Relaxed structures: amorphous Al60La28Hf6Zr6 oxynitride with 44% N

A learned potential made each cell by melting and quenching, and DFT then relaxed it at 0 K.

A cell of the glass, with its volume free (Al26Hf2La12N24O31Zr3), relaxed in r2SCAN+rVV10:
98
Lattice="11.0556 0 0 0 11.0556 0 0 0 11.0556" pbc="T T T"
N 9.033 1.764 0.027
N 6.693 8.305 0.026
N 6.405 3.061 0.154
La 4.23 7.672 0.174
O 1.807 2.796 0.352
Al 7.371 9.961 0.45
Al 9.987 0.339 0.627
Al 10.267 8.371 0.618
La 2.118 0.404 0.823
La 8.467 4.613 0.769
O 9.089 6.975 0.777
N 2.918 5.633 0.943
N 4.494 1.269 1.009
N 9.187 9.804 1.07
O 10.982 4.799 1.28
Al 7.449 7.416 1.401
N 0.895 8.11 1.373
O 3.777 9.314 1.647
Zr 6.808 1.737 1.865
O 10.974 0.797 2.069
N 6.295 6.127 2.118
Zr 1.22 6.202 2.06
N 6.977 10.75 2.169
Al 2.219 8.885 2.421
O 8.485 2.852 2.497
La 4.511 4.549 2.471
La 0.301 3.065 2.649
Al 8.519 9.787 2.871
O 7.871 8.106 3.066
N 1.993 10.487 3.2
La 4.6 10.925 3.321
O 2.619 7.456 3.406
O 2.123 4.245 3.538
N 6.009 2.345 3.65
Al 0.314 10.974 3.619
Al 7.122 6.609 3.73
O 0.021 6.318 3.76
O 8.283 5.271 3.865
N 9.811 10.033 4.208
Zr 7.769 3.159 4.376
O 10.221 3.778 4.621
Al 9.855 5.489 4.618
Al 3.936 7.429 4.619
O 4.853 9.024 4.621
N 4.266 5.565 4.686
N 0.426 1.079 5.2
Al 2.685 4.565 5.217
O 6.693 6.847 5.441
La 0.874 7.779 5.392
Al 9.844 0.144 5.609
N 8.773 1.725 5.561
O 3.559 0.266 5.727
Al 10.471 2.558 5.854
Al 5.64 5.498 5.867
O 6.655 4.067 5.958
Al 4.024 9.6 6.145
Al 2.041 1.179 6.16
O 9.664 6.264 6.158
N 3.163 8.006 6.226
N 2.656 2.962 6.378
N 1.795 5.626 6.562
La 8.515 8.317 6.61
O 6.566 0.156 6.92
La 5.11 2.264 6.88
Al 8.074 1.066 7.131
Al 3.192 6.574 7.326
N 10.789 3.333 7.439
Al 1.448 4.041 7.439
O 4.706 5.355 7.366
N 11.036 8.479 7.365
N 9.422 10.842 7.437
La 8.487 4.595 7.707
O 1.736 0.22 7.818
O 4.437 9.976 7.823
N 7.489 2.478 8.121
O 6.773 8.606 8.177
Al 6.14 10.206 8.309
Hf 11.013 10.104 8.508
Al 3.301 0.005 8.647
O 8.63 6.939 8.587
La 10.949 6.648 8.882
Al 4.754 5.433 9.121
O 3.503 6.735 9.09
N 4.417 1.406 9.178
O 1.465 4.516 9.235
Al 7.184 7.473 9.485
O 6.298 5.952 9.644
La 10.907 2.676 9.725
O 9.472 4.54 9.766
Hf 7.388 1.782 9.964
O 4.038 4.094 10.014
O 10.644 8.663 9.957
N 6.579 10.874 10.055
O 3.399 10.196 10.216
O 0.209 0.237 10.381
Al 4.847 0.146 10.631
Al 4.687 2.584 10.641
Al 2.402 4.376 10.748

A cell of the glass, with its volume free (Al26Hf3La12N24O31Zr2), relaxed in r2SCAN+rVV10:
98
Lattice="10.9247 0 0 0 10.9247 0 0 0 10.9247" pbc="T T T"
N 6.456 7.376 0.162
O 1.746 7.094 0.433
N 9.547 2.843 0.606
La 5.633 4.933 0.65
N 8.32 9.729 0.657
La 5.76 0.782 0.794
O 8.103 5.051 0.971
La 9.6 7.012 1.046
O 3.27 1.218 1.168
Al 0.279 2.492 1.224
O 0.232 9.244 1.279
Al 6.974 8.638 1.402
O 6.96 2.752 1.681
Al 8.522 3.581 1.889
O 0.181 0.928 2.04
Hf 9.663 10.453 2.008
O 3.565 5.689 2.083
N 5.399 9.471 2.127
Al 1.979 6.643 2.162
La 2.162 10.398 2.16
O 0.99 3.395 2.573
O 7.846 7.809 2.743
O 2.823 8.155 2.697
N 0.291 6.187 2.847
O 5.344 4.087 3.223
Al 4.422 8.426 3.399
O 4.956 1.321 3.484
La 3.122 2.863 3.52
N 7.421 0.41 3.574
N 9.11 3.636 3.623
Al 10.886 4.487 3.556
Al 5.707 10.595 3.641
Hf 6.654 2.396 3.674
Al 4.453 5.547 3.69
N 9.94 9.791 3.863
O 2.153 0.74 4.07
N 5.26 7.052 4.304
Al 7.093 7.353 4.292
O 3.15 4.921 4.674
La 10.241 7.502 4.672
N 4.449 9.751 4.706
Al 8.288 10.179 4.707
O 8.128 6.061 4.809
La 10.869 0.915 4.992
Al 8.265 4.367 5.143
O 0.498 4.461 5.313
O 6.942 3.119 5.483
N 7.292 8.776 5.512
O 1.404 7.445 5.623
Zr 3.238 0.083 5.763
O 3.389 2.079 6.117
Hf 2.137 5.657 6.269
O 1.343 10.625 6.328
N 9.099 10.794 6.282
Zr 5.108 8.266 6.411
N 8.913 4.178 6.815
Al 10.695 4.242 7.006
O 3.612 6.851 6.977
Al 8.418 9.159 7.009
O 9.738 7.942 7.052
La 8.306 1.722 7.255
O 6.156 0.657 7.421
Al 2.276 2.683 7.413
O 3.7 9.726 7.356
N 0.443 2.587 7.556
La 1.213 8.72 7.574
N 3.107 4.309 7.749
N 0.511 5.793 7.847
La 5.057 2.639 8.09
O 6.051 4.689 8.108
Al 7.821 4.792 8.128
N 5.813 7.435 8.078
Al 4.661 5.904 8.179
Al 9.981 6.856 8.512
N 7.795 9.31 8.739
N 2.646 1.314 8.816
Al 6.485 10.619 8.906
Al 3.419 10.51 8.989
Al 0.645 1.509 9.08
N 8.434 6.115 9.209
O 8.305 3.389 9.3
Al 7.141 7.547 9.346
N 10.035 0.592 9.55
N 10.411 8.265 9.696
O 7.245 1.102 9.82
La 1.789 5.084 9.818
N 2.265 9.394 9.819
O 4.101 5.932 9.893
Al 9.224 9.78 9.873
N 4.981 10.424 9.914
Al 8.816 1.817 10.23
Al 9.075 4.544 10.439
Al 3.012 1.996 10.548
O 4.497 2.963 10.47
O 1.303 2.583 10.655
O 10.614 5.29 10.697
Al 0.956 8.568 10.697
La 4.215 8.146 10.827

A cell of the glass, with its volume free (Al27Hf3La13N26O33Zr3), relaxed in r2SCAN+rVV10:
105
Lattice="11.1643 0 0 0 11.1643 0 0 0 11.1643" pbc="T T T"
N 3.919 0.53 0.101
N 10.587 4.067 0.148
O 0.42 9.682 0.061
N 7.782 10.713 0.079
O 5.42 6.784 0.213
O 7.817 4.654 0.37
O 1.741 2.076 0.492
Hf 9.807 10.593 0.627
Al 0.012 2.378 0.664
Al 6.33 3.766 0.67
N 6.68 2.119 1.363
O 9.748 6.826 1.368
Al 2.823 0.935 1.501
La 1.024 7.9 1.512
Al 10.334 5.193 1.614
La 2.332 4.108 1.804
N 4.911 4.485 1.764
O 4.744 9.373 1.821
O 7.283 8.03 1.993
O 0.699 5.603 2.448
O 0.031 2.517 2.463
La 6.772 10.415 2.475
O 9.293 11.152 2.454
La 5.293 6.944 2.683
N 1.999 10.851 2.666
N 3.29 2.148 2.813
La 8.741 2.422 2.977
Hf 5.134 2.703 2.984
O 9.551 4.704 3.124
O 10.761 9.04 3.203
N 2.646 7.775 3.279
Zr 3.462 9.66 3.34
La 8.837 7.283 3.58
O 6.161 1.125 3.897
Al 9.742 10.401 4.113
La 1.231 1.522 4.231
O 6.853 6.255 4.186
O 8.147 9.602 4.255
N 2.271 4.553 4.521
O 5.293 9.274 4.473
Zr 11.144 4.881 4.599
Al 2.399 6.399 4.558
O 9.814 0.938 4.744
Hf 0.87 8.813 4.843
N 7.884 2.938 5.087
O 4.983 3.248 5.052
N 0.739 6.862 5.333
Al 6.318 2.022 5.454
O 3.831 6.785 5.513
O 9.512 5.742 5.605
N 11.013 3.168 5.711
Al 4.352 8.537 5.748
Al 3.427 3.839 5.827
N 2.713 9.502 5.772
N 10.493 9.722 5.77
Al 9.406 2.255 5.911
La 7.356 5.055 6.056
O 2.546 2.271 6.374
La 7.34 9.844 6.369
N 5.971 0.793 6.815
O 8.141 7.672 7.224
N 5.257 8.038 7.209
Al 0.775 2.694 7.263
Al 4.028 6.577 7.292
Zr 3.928 0.867 7.358
La 10.399 6.97 7.368
Al 10.619 10.52 7.432
O 8.774 2.08 7.539
N 3.943 4.728 7.54
O 6.439 3.319 7.584
Al 2.316 9.184 7.661
N 0.146 1.067 7.917
Al 7.061 1.761 8.1
O 2.736 7.44 8.182
Al 6.646 7.501 8.153
N 0.562 9.301 8.31
N 8.867 10.768 8.29
N 3.358 10.507 8.449
N 1.005 4.003 8.51
Al 5.523 4.371 8.583
O 6.447 5.859 8.649
Al 9.673 1.262 8.93
O 3.435 2.243 8.923
Al 2.766 4.064 8.933
O 9.448 5.112 9.112
O 6.825 8.673 9.47
O 6.097 1.169 9.563
Al 8.128 9.843 9.648
Al 0.028 4.995 9.72
Al 2.243 6.876 9.841
La 1.566 0.342 9.859
O 8.313 2.344 9.925
N 0.404 6.811 9.901
Al 11.132 8.585 9.874
Al 4.602 1.919 10.276
N 5.278 3.744 10.305
Al 8.929 3.968 10.346
O 9.416 8.813 10.33
N 2.858 5.234 10.438
La 4.605 9.457 10.547
N 10.407 1.054 10.805
O 2.732 8.181 10.918
Al 7.252 1.265 10.978
Al 4.529 5.291 11.136
La 7.832 7.027 11.125

A cell of the glass, with its volume free (Al27Hf2La12N25O31Zr3), relaxed in r2SCAN+rVV10:
100
Lattice="11.0045 0 0 0 11.0045 0 0 0 11.0045" pbc="T T T"
La 8.11 9.76 0.008
Al 2.719 0.463 0.095
N 3.945 4.867 0.115
La 1.917 8.275 0.345
N 6.177 2.652 0.41
O 7.663 5.671 0.439
N 10.384 7.883 0.51
O 5.977 7.842 0.685
O 1.63 6.059 0.773
O 3.137 2.009 0.91
Al 4.529 3.323 0.857
La 10.385 5.47 0.907
O 1.394 10.733 1.144
Al 10.717 0.396 1.191
Al 5.205 9.389 1.192
N 10.976 2.185 1.365
Al 7.16 6.908 1.628
Al 3.032 5.282 1.742
N 6.601 10.492 1.665
Al 1.65 2.398 2.009
O 9.604 10.401 2.128
Al 10.029 8.569 2.157
N 8.243 8.161 2.35
O 1.798 4.122 2.531
N 4.406 3.876 2.7
O 4.401 8.867 2.707
La 5.831 1.413 2.768
O 3.195 6.566 2.942
O 6.737 5.965 3.012
Al 7.871 9.943 3.055
O 0.465 8.674 3.25
O 10.181 5.758 3.301
La 2.616 10.188 3.251
N 2.382 1.669 3.6
Al 5.722 4.718 3.687
Al 2.974 3.462 3.81
O 6.835 3.237 3.941
Al 4.349 7.485 4
N 7.158 0.131 4.35
La 9.614 3.76 4.36
La 1.275 6.451 4.495
O 8.831 9.213 4.536
La 8.285 6.979 4.662
O 3.008 8.279 4.982
O 5.766 8.275 5.044
N 4.994 5.774 5.083
Al 1.576 1.373 5.236
Zr 10.676 9.514 5.183
Al 5.964 10.046 5.307
N 2.46 4.229 5.383
O 1.562 10.546 5.39
N 4.338 10.849 5.384
N 0.12 2.428 5.495
Al 6.898 3.124 5.723
O 7.795 4.7 5.709
Al 8.124 0.242 5.957
Al 3.097 9.67 6.128
N 11.001 7.92 6.207
N 10.549 5.076 6.322
Al 5.708 6.968 6.336
Al 4.332 1.26 6.549
N 5.232 2.904 6.48
N 9.89 10.964 6.509
N 8.124 2.071 6.623
Hf 3.988 4.634 6.645
Al 9.951 1.769 6.748
O 2.503 1.563 6.76
O 7.006 10.132 6.81
Hf 1.069 3.816 6.899
N 7.253 7.12 7.294
Al 0.142 6.53 7.39
O 4.477 6.566 7.566
N 1.866 5.986 7.67
La 8.48 5.049 7.874
N 3.213 9.25 7.862
Al 7.447 8.832 7.996
Al 2.908 7.467 8.08
O 10.821 2.353 8.178
N 2.881 3.644 8.362
La 0.175 10.398 8.444
N 4.462 0.855 8.45
Al 2.863 1.832 8.533
La 6.368 2.028 8.862
O 10.167 6.315 8.904
N 9.004 9.057 8.959
Al 4.428 10.042 9.076
O 6.589 4.398 9.224
O 6.079 9.234 9.18
O 0.832 8.401 9.276
O 1.784 1.028 9.686
Al 10.177 7.877 9.695
Zr 2.357 5.1 9.772
La 5.555 6.556 9.793
O 3.243 7.097 9.792
Zr 10.588 2.455 10.273
O 8.88 3.467 10.348
O 0.649 4.128 10.293
O 10.045 0.38 10.514
Al 7.267 4.025 10.892
N 3.903 10.068 10.97

A cell of the glass, with its volume free (Al26Hf3La12N24O31Zr2), relaxed in r2SCAN+rVV10:
98
Lattice="10.9512 0 0 0 10.9512 0 0 0 10.9512" pbc="T T T"
N 2.899 2.708 0.029
Hf 4.717 10.404 0.404
O 0.146 7.616 0.657
Al 7.63 9.028 0.712
N 8.716 2.515 0.781
N 5.51 1.273 1.005
Al 9.936 6.145 1.236
O 2.652 6.361 1.151
La 10.12 0.38 1.327
Al 4.266 2.71 1.259
La 4.882 6.984 1.31
O 5.056 4.368 1.373
O 1.684 0.368 1.457
O 0.213 4.948 1.62
O 7.112 7.59 1.614
N 7.898 10.495 1.748
N 4.042 9.142 1.842
La 1.647 8.954 1.888
O 8.304 5.152 1.974
Al 1.587 5.745 2.419
O 9.539 7.182 2.702
Hf 8.864 3.227 2.813
Al 5.664 1.335 2.926
Al 7.853 6.649 2.907
N 4.154 2.35 3.093
N 10.318 1.827 3.237
O 2.246 4.494 3.434
La 1.938 1.843 3.491
O 1.578 7.218 3.513
O 10.525 9.857 3.51
Al 7.456 10.325 3.523
N 7.058 2.496 3.589
Al 4.177 9.579 3.629
La 5.361 4.257 3.839
Al 9.643 8.4 3.945
N 5.638 10.702 3.975
O 2.617 10.379 4.058
O 9.572 4.512 4.35
N 7.869 8.755 4.423
Al 10.199 0.439 4.495
N 7.169 6.101 4.534
N 4.162 8.072 4.786
N 8.396 0.397 5.019
Al 2.342 4.773 5.12
Al 2.262 7.654 5.12
Al 7.289 1.857 5.337
Al 8.934 5.887 5.289
O 10.008 7.425 5.384
O 4.006 5.044 5.544
Hf 6.064 7.692 5.48
N 0.547 0.719 5.767
Al 2 10.502 5.755
Al 5.343 10.824 5.85
O 1.826 3.32 5.9
Al 8.101 9.808 5.949
O 1.607 6.123 5.982
La 10.341 3.305 6.159
O 5.785 1.51 6.256
O 7.93 3.038 6.417
N 1.535 8.835 6.4
O 3.694 10.712 6.573
Al 10.72 8.291 6.806
N 6.443 9.599 6.841
O 9.443 5.362 6.879
O 9.403 9.518 7.147
Al 4.117 5.565 7.218
N 5.429 6.804 7.194
Al 2.125 3.316 7.66
Al 1.191 6.143 7.803
O 3.814 3.944 7.976
La 3.788 8.784 8.053
La 10.74 0.527 8.172
O 2.07 1.688 8.212
Al 7.815 3.144 8.157
O 2.907 6.562 8.2
La 4.483 1.612 8.418
O 9.559 2.688 8.433
N 10.784 7.295 8.36
O 7.888 7.383 8.416
N 1.043 4.481 8.522
Al 9.11 6.012 8.483
O 7.545 4.902 8.559
Al 6.424 6.363 8.612
Zr 7.656 9.403 8.788
O 8.546 0.18 9.37
N 6.604 2.451 9.381
N 3.31 10.641 9.928
N 5.382 6.174 10.1
Al 10.219 7.551 10.107
La 3.191 4.967 10.236
O 0.389 1.132 10.308
N 6.291 9.555 10.341
La 10.824 3.561 10.381
N 9.446 5.813 10.369
O 8.956 8.77 10.466
Al 2.14 1.013 10.735
Zr 7.387 1.213 10.802
La 7.107 4.543 10.944

A cell of the glass, with its volume free (Al27Hf3La13N26O33Zr3), relaxed in r2SCAN+rVV10:
105
Lattice="11.2107 0 0 0 11.2107 0 0 0 11.2107" pbc="T T T"
O 9.97 1.963 0.168
La 8.396 0.32 0.406
N 3.898 7.393 0.368
O 9.655 9.331 0.433
N 7.049 3.736 0.591
N 8.709 6.59 0.738
Al 4.552 5.649 0.831
N 0.811 11.019 0.755
N 6.86 9.08 0.935
N 0.739 6.049 1.026
Al 4.781 0.488 1.062
O 3.744 1.897 1.129
N 1.132 2.613 1.095
Al 7.425 5.421 1.41
Al 2.351 6.868 1.375
Al 5.411 7.987 1.421
Al 8.643 8.368 1.628
Al 10.593 2.437 1.73
Al 10.244 6.229 1.698
N 3.137 5.056 1.82
N 6.359 0.744 1.925
N 5.889 6.273 1.902
O 3.542 10.727 1.962
Al 6.591 2.638 2.104
N 10.214 4.222 2.126
Zr 2.102 1.097 2.173
Hf 1.143 4.449 2.217
N 1.974 8.254 2.533
Al 6.626 10.189 2.608
O 8.45 9.97 2.813
La 11.024 10.032 2.842
O 5.091 8.979 2.929
N 10.195 7.609 2.964
O 10.612 1.315 3.076
O 8.06 2.534 3.133
O 5.412 3.468 3.203
O 7.933 5.247 3.186
Al 3.154 9.496 3.241
Al 9.036 3.937 3.489
O 2.342 2.789 3.568
Hf 3.739 4.294 3.668
Al 0.811 7.277 3.681
Zr 6.295 6.119 4.029
N 1.807 11.009 3.968
N 1.226 5.471 4.264
O 7.053 7.912 4.289
O 4.247 6.25 4.444
O 6.339 10.558 4.511
La 8.277 0.8 4.673
Al 5.571 8.964 4.802
O 9.832 3.699 5.041
O 0.673 8.387 5.097
N 3.546 9.2 5.064
La 0.722 1.797 5.17
La 9.254 8.236 5.26
O 10.035 10.673 5.342
Al 11.073 4.94 5.504
Al 1.768 9.796 5.475
La 4.466 0.76 5.558
O 6.491 4.878 5.596
O 3.794 3.949 5.806
Al 3.829 7.473 5.822
Al 2.395 5.027 6.237
O 10.048 6.222 6.167
O 6.128 2.211 6.422
Al 5.415 3.821 6.518
N 5.5 8.053 6.471
O 2.605 1.221 6.555
N 0.976 4.033 6.677
O 8.441 0.765 7.044
N 2.877 6.572 7.1
La 8.244 4.695 7.214
N 1.088 10.104 7.184
O 0.142 1.449 7.475
Zr 10.116 10.76 7.529
La 0.64 7.799 7.743
N 9.621 8.813 7.691
Al 5.665 9.33 7.74
N 5.168 11.092 7.756
Al 1.696 0.487 7.887
Al 0.219 3.137 8.056
O 5.692 4.415 8.149
Hf 6.928 1.133 8.301
O 9.968 3.978 8.369
La 4.83 6.508 8.755
O 7.984 5.827 9.145
O 7.598 2.867 9.178
Al 4.245 0.551 9.294
N 6.063 8.429 9.259
N 2.416 0.762 9.539
O 10.638 0.023 9.648
O 5.107 2.109 9.574
O 0.706 2.887 9.715
La 8.413 7.956 9.669
N 7.493 10.927 9.675
Al 6.112 3.584 9.966
O 0.772 8.665 9.96
La 9.303 4.162 10.518
O 4.766 4.751 10.536
Al 6.211 9.797 10.467
Al 0.454 1.294 10.641
La 2.875 3.124 10.595
N 4.717 10.739 10.744
Al 11.052 9.911 10.752
La 2.716 9.578 11.054
